Relaxed structures from a DFT study of these cases:
- a top Hf atom (originally bonded to 5 F and 1 O) carrying 1 NMe2 (the surface has 1 F fewer) on amorphous HfO2 with 6.7 F per nm²
- the reaction Hf* + 4 F* → Hf vacancy + HfF4(g) at a top Hf atom (originally bonded to 5 F and 1 O) on amorphous HfO2 with 6.7 F per nm²
- the reaction Hf(NMe2)2* + 2 F* → Hf vacancy + HfF2(NMe2)2(g) at a top Hf atom (originally bonded to 5 F and 1 O) on amorphous HfO2 with 6.7 F per nm²
- the reaction Hf(NMe2)* + F* + HNMe2(g) → Hf(NMe2)2* + HF(g) at a top Hf atom (originally bonded to 5 F and 1 O) on amorphous HfO2 with 6.7 F per nm²
- the reaction Hf* + 4 F* + 2 HNMe2(g) → Hf vacancy + HfF2(NMe2)2(g) + 2 HF(g) at a top Hf atom (originally bonded to 5 F and 1 O) on amorphous HfO2 with 6.7 F per nm²
- a top Hf atom (originally bonded to 5 F and 1 O) carrying 2 NMe2 (the surface has 2 F fewer) on amorphous HfO2 with 6.7 F per nm²
- the reaction Hf* + 4 F* + 2 Ga(NMe2)3(g) → Hf vacancy + HfF2(NMe2)2(g) + 2 GaF(NMe2)2(g) at a top Hf atom (originally bonded to 5 F and 1 O) on amorphous HfO2 with 6.7 F per nm²
- the reaction Hf(NMe2)* + F* + Ga(NMe2)3(g) → Hf(NMe2)2* + GaF(NMe2)2(g) at a top Hf atom (originally bonded to 5 F and 1 O) on amorphous HfO2 with 6.7 F per nm²

They can include metastable forms and reference structures, such as a clean host or a free molecule. Learned potentials proposed many of the starting structures, and made any amorphous part.

A slab (C4F6H18Hf28N2O55), relaxed in r2SCAN+rVV10 with the first 49 atoms held:
113
Lattice="11.0452 0 0 -0.3012 10.8186 0 0 0 32.5" pbc="T T F"
H 3.936 6.808 6
O 4.147 7.473 6.655
H 0.503 1.544 7.021
H 2.618 3.776 7.005
O 1.034 0.885 7.479
O 1.971 3.436 7.627
H 6.892 8.544 7.691
O 1.544 9.102 7.869
O 9.528 8.735 8.066
Hf 3.057 7.979 8.209
H 4.377 10.627 8.22
O 2.018 6.307 8.3
O 4.565 9.685 8.312
O 6.901 8.257 8.61
Hf -0.088 9.996 8.559
O 10.165 4.413 8.75
Hf 2.333 1.742 8.914
O 4.261 1.958 8.916
Hf 1.026 4.792 8.981
H 6.879 6.044 8.958
O 9.872 0.572 9.287
O 6.962 5.309 9.578
O 7.571 2.533 9.751
Hf 8.725 8.243 9.782
O 1.72 0.124 9.932
Hf 5.617 9.168 10.042
O 1.548 3.061 10.13
Hf 8.717 4.309 10.109
O 3.958 7.954 10.117
Hf 5.618 2.347 10.356
O 9.403 6.454 10.389
O 10.53 9.066 10.431
O 5.564 0.263 10.567
Hf 8.797 1.012 10.78
O 7.66 9.826 10.836
O 0.983 5.385 10.872
O 5.046 4.194 10.951
O 6.887 7.56 10.973
O 9.74 2.813 11.216
Hf 6.206 5.764 11.69
O 1.466 8.172 11.661
Hf 0.733 10.249 11.7
Hf -0.152 6.857 11.828
Hf 0.517 3.438 11.92
O 7.726 4.499 11.956
O 4.279 2.079 12.061
O 6.846 1.814 12.203
Hf 3.387 7.977 12.179
O 5.192 9.052 12.168
O 9.982 0.199 12.251
O 1.02 1.508 12.374
O 4.178 6.149 12.354
O 10.293 5.037 12.614
O 2.796 10.206 12.603
Hf 5.139 0.316 12.698
Hf 7.368 8.704 12.745
Hf 4.018 3.975 12.791
O 9.402 8.117 12.794
O 2.031 4.167 13.183
O 6.833 6.848 13.384
Hf 7.41 3.177 13.602
O 5.777 4.356 13.629
O 6.636 10.433 13.564
O 0.419 9.893 13.683
O 0.383 6.877 13.928
Hf 10.776 1.078 14.001
O 2.996 8.092 14.219
O 8.852 1.788 14.287
O -0.016 3.15 14.268
O 3.755 2.816 14.51
Hf 10.303 5.146 14.598
O 4.356 0.185 14.727
Hf 10.15 8.594 14.743
Hf 2.199 10.089 14.666
O 8.303 4.754 14.776
O 7.922 8.688 14.89
O 1.58 1.139 15.099
O 6.517 1.881 15.12
Hf 1.921 3.349 15.135
Hf 7.91 0.187 15.19
Hf 7.525 6.633 15.262
O 9.612 10.516 15.331
Hf 1.956 6.845 15.405
O 3.323 5.265 15.459
O 9.517 6.83 15.647
F 5.465 7.169 15.66
O 0.841 5.051 15.848
O 0.979 8.672 15.816
Hf 4.715 1.831 15.954
H 4.239 8.964 16.616
F 5.275 3.713 16.736
F 2.842 2.803 16.877
Hf 4.654 5.696 16.884
F 6.909 10.722 16.967
H 7.609 3.932 17.23
N 6.896 5.916 17.241
N 3.108 7.288 17.259
C 3.581 8.669 17.436
F 4.44 0.726 17.512
H 2.733 9.364 17.5
H 6.541 7.997 17.656
C 7.627 4.809 17.873
H 8.672 5.093 18.054
C 7.005 7.116 18.112
H 1.803 5.935 18.257
H 8.057 7.36 18.308
C 2.176 6.957 18.36
H 1.325 7.649 18.356
H 4.141 8.795 18.37
H 7.172 4.545 18.834
F 4.418 5.325 18.751
H 6.522 6.94 19.08
H 2.679 7.022 19.329

A slab (C4F6H18Hf28N2O55), relaxed in r2SCAN+rVV10 with the first 49 atoms held:
113
Lattice="11.0452 0 0 -0.3012 10.8186 0 0 0 32.5" pbc="T T F"
H 3.936 6.808 6
O 4.147 7.473 6.655
H 0.503 1.544 7.021
H 2.618 3.776 7.005
O 1.034 0.885 7.479
O 1.971 3.436 7.627
H 6.892 8.544 7.691
O 1.544 9.102 7.869
O 9.528 8.735 8.066
Hf 3.057 7.979 8.209
H 4.377 10.627 8.22
O 2.018 6.307 8.3
O 4.565 9.685 8.312
O 6.901 8.257 8.61
Hf -0.088 9.996 8.559
O 10.165 4.413 8.75
Hf 2.333 1.742 8.914
O 4.261 1.958 8.916
Hf 1.026 4.792 8.981
H 6.879 6.044 8.958
O 9.872 0.572 9.287
O 6.962 5.309 9.578
O 7.571 2.533 9.751
Hf 8.725 8.243 9.782
O 1.72 0.124 9.932
Hf 5.617 9.168 10.042
O 1.548 3.061 10.13
Hf 8.717 4.309 10.109
O 3.958 7.954 10.117
Hf 5.618 2.347 10.356
O 9.403 6.454 10.389
O 10.53 9.066 10.431
O 5.564 0.263 10.567
Hf 8.797 1.012 10.78
O 7.66 9.826 10.836
O 0.983 5.385 10.872
O 5.046 4.194 10.951
O 6.887 7.56 10.973
O 9.74 2.813 11.216
Hf 6.206 5.764 11.69
O 1.466 8.172 11.661
Hf 0.733 10.249 11.7
Hf -0.152 6.857 11.828
Hf 0.517 3.438 11.92
O 7.726 4.499 11.956
O 4.279 2.079 12.061
O 6.846 1.814 12.203
Hf 3.387 7.977 12.179
O 5.192 9.052 12.168
O 9.949 0.188 12.267
O 0.979 1.498 12.355
O 4.172 6.141 12.356
O 10.294 5.043 12.608
O 2.768 10.194 12.588
Hf 5.161 0.318 12.652
Hf 7.384 8.691 12.747
Hf 4.036 3.966 12.805
O 9.401 8.114 12.829
O 2.049 4.105 13.184
O 6.822 6.842 13.389
O 6.707 10.456 13.505
Hf 7.393 3.173 13.606
O 5.775 4.372 13.651
O 0.415 9.896 13.726
O 0.392 6.862 13.94
Hf 10.734 1.063 13.997
O -0.05 3.148 14.24
O 3.009 8.091 14.246
O 8.802 1.774 14.348
O 3.788 2.726 14.53
O 4.454 0.097 14.564
Hf 10.298 5.145 14.592
O 8.302 4.746 14.759
Hf 10.151 8.6 14.778
Hf 2.217 10.107 14.752
O 7.854 8.677 14.933
O 1.53 1.181 15.034
O 6.417 1.891 15.006
Hf 1.907 3.308 15.117
Hf 7.805 0.197 15.181
Hf 7.496 6.608 15.263
O 3.327 5.16 15.391
Hf 1.978 6.814 15.399
O 9.534 10.507 15.361
O 9.494 6.823 15.647
F 5.42 7.046 15.733
O 0.843 5.01 15.836
Hf 4.624 1.63 15.893
O 0.987 8.625 15.852
F 3.346 0.097 16.66
F 6.524 0.083 16.753
F 5.232 3.469 16.811
F 2.847 2.701 16.874
Hf 4.653 5.474 16.867
H 7.616 3.756 17.081
H 4.224 8.701 17.082
N 6.901 5.733 17.202
N 3.04 6.964 17.355
H 6.546 7.781 17.733
C 7.655 4.604 17.761
C 3.56 8.256 17.825
H 8.706 4.882 17.917
H 2.744 8.957 18.013
H 1.763 5.446 18.132
C 7.034 6.883 18.13
H 8.091 7.122 18.305
C 2.09 6.459 18.372
H 1.208 7.111 18.422
H 7.234 4.3 18.726
F 4.518 5.139 18.762
H 4.116 8.127 18.763
H 6.577 6.659 19.101
H 2.566 6.436 19.356

A slab (C4F6H18Hf28N2O55), relaxed in r2SCAN+rVV10 with the first 49 atoms held:
113
Lattice="11.0452 0 0 -0.3012 10.8186 0 0 0 32.5" pbc="T T F"
H 3.936 6.808 6
O 4.147 7.473 6.655
H 0.503 1.544 7.021
H 2.618 3.776 7.005
O 1.034 0.885 7.479
O 1.971 3.436 7.627
H 6.892 8.544 7.691
O 1.544 9.102 7.869
O 9.528 8.735 8.066
Hf 3.057 7.979 8.209
H 4.377 10.627 8.22
O 2.018 6.307 8.3
O 4.565 9.685 8.312
O 6.901 8.257 8.61
Hf -0.088 9.996 8.559
O 10.165 4.413 8.75
Hf 2.333 1.742 8.914
O 4.261 1.958 8.916
Hf 1.026 4.792 8.981
H 6.879 6.044 8.958
O 9.872 0.572 9.287
O 6.962 5.309 9.578
O 7.571 2.533 9.751
Hf 8.725 8.243 9.782
O 1.72 0.124 9.932
Hf 5.617 9.168 10.042
O 1.548 3.061 10.13
Hf 8.717 4.309 10.109
O 3.958 7.954 10.117
Hf 5.618 2.347 10.356
O 9.403 6.454 10.389
O 10.53 9.066 10.431
O 5.564 0.263 10.567
Hf 8.797 1.012 10.78
O 7.66 9.826 10.836
O 0.983 5.385 10.872
O 5.046 4.194 10.951
O 6.887 7.56 10.973
O 9.74 2.813 11.216
Hf 6.206 5.764 11.69
O 1.466 8.172 11.661
Hf 0.733 10.249 11.7
Hf -0.152 6.857 11.828
Hf 0.517 3.438 11.92
O 7.726 4.499 11.956
O 4.279 2.079 12.061
O 6.846 1.814 12.203
Hf 3.387 7.977 12.179
O 5.192 9.052 12.168
O 9.951 0.174 12.265
O 4.171 6.124 12.333
O 0.982 1.488 12.35
Hf 5.166 0.308 12.636
O 10.285 5.039 12.595
O 2.767 10.193 12.562
Hf 7.386 8.694 12.746
Hf 4.065 3.989 12.83
O 9.407 8.099 12.792
O 2.075 3.978 13.174
O 6.742 6.883 13.471
O 6.716 10.466 13.482
Hf 7.445 3.169 13.593
O 5.812 4.315 13.594
O 0.431 9.912 13.726
O 0.378 6.865 13.921
Hf 10.75 1.056 13.988
O -0.084 3.144 14.191
O 3.018 8.117 14.239
O 8.827 1.726 14.312
O 4.177 10.812 14.536
Hf 10.252 5.145 14.576
Hf 2.232 10.061 14.747
O 8.299 4.694 14.845
Hf 10.155 8.598 14.753
O 7.927 8.737 14.841
O 3.863 2.813 14.93
O 6.487 1.88 15
O 1.539 1.234 15.073
Hf 1.847 3.294 15.081
O 3.334 5.292 15.09
Hf 7.877 0.134 15.154
Hf 7.468 6.634 15.342
Hf 1.948 6.781 15.366
O 9.592 10.512 15.387
O 9.475 6.826 15.605
O 0.807 5.002 15.776
O 1.002 8.633 15.831
Hf 4.834 1.423 15.938
F 5.957 5.298 16.088
F 6.502 0.024 16.683
F 3.336 0.064 16.665
H 4.306 7.918 16.776
Hf 4.174 4.772 16.889
F 6.849 7.462 16.971
H 7.091 3.34 17.125
F 2.524 3.52 17.106
N 2.783 6.543 17.373
C 3.632 7.732 17.621
N 5.11 2.778 17.66
H 3.01 8.622 17.766
C 6.532 3.017 18.004
H 1.248 5.477 18.342
H 6.99 2.099 18.391
C 1.896 6.334 18.524
H 4.262 7.585 18.501
F 4.801 5.343 18.632
H 3.395 2.034 18.682
H 1.268 7.217 18.688
H 6.613 3.791 18.773
C 4.427 2.316 18.89
H 4.943 1.443 19.305
H 2.483 6.157 19.432
H 4.43 3.102 19.653
